Relaxed crystal structures

NiNbO4 (C2/m), relaxed in r2SCAN:
{"group": "C2/m", "cell": {"a": 12.252, "b": 3.828, "c": 6.491, "beta": 108.46}, "sites": [["Ni", "4i", 0.2036, 0, 0.3247], ["Nb", "4i", 0.1052, 0, 0.7341], ["O", "4i", 0.055, 0, 0.3652], ["O", "4i", 0.1396, 0, 0.0232], ["O", "4i", 0.2635, 0, 0.6391], ["O", "4i", 0.359, 0, 0.2976]]}

MgIrO4 (P21/c), relaxed in HSE06:
{"group": "P2_1/c", "cell": {"a": 5.605, "b": 4.616, "c": 5.436, "beta": 112.8}, "sites": [["Mg", "2a", 0, 0, 0], ["Ir", "2d", 0.5, 0, 0.5], ["O", "4e", 0.1809, 0.1824, 0.3748], ["O", "4e", 0.3584, 0.7111, 0.6698]]}

MgIrO4 (P2/c), relaxed in HSE06:
{"group": "P2/c", "cell": {"a": 4.563, "b": 5.624, "c": 5.051, "beta": 91.92}, "sites": [["Mg", "2f", 0.5, 0.6633, 0.25], ["Ir", "2e", 0, 0.1558, 0.25], ["O", "4g", 0.2194, 0.8927, 0.4333], ["O", "4g", 0.2538, 0.3738, 0.3969]]}
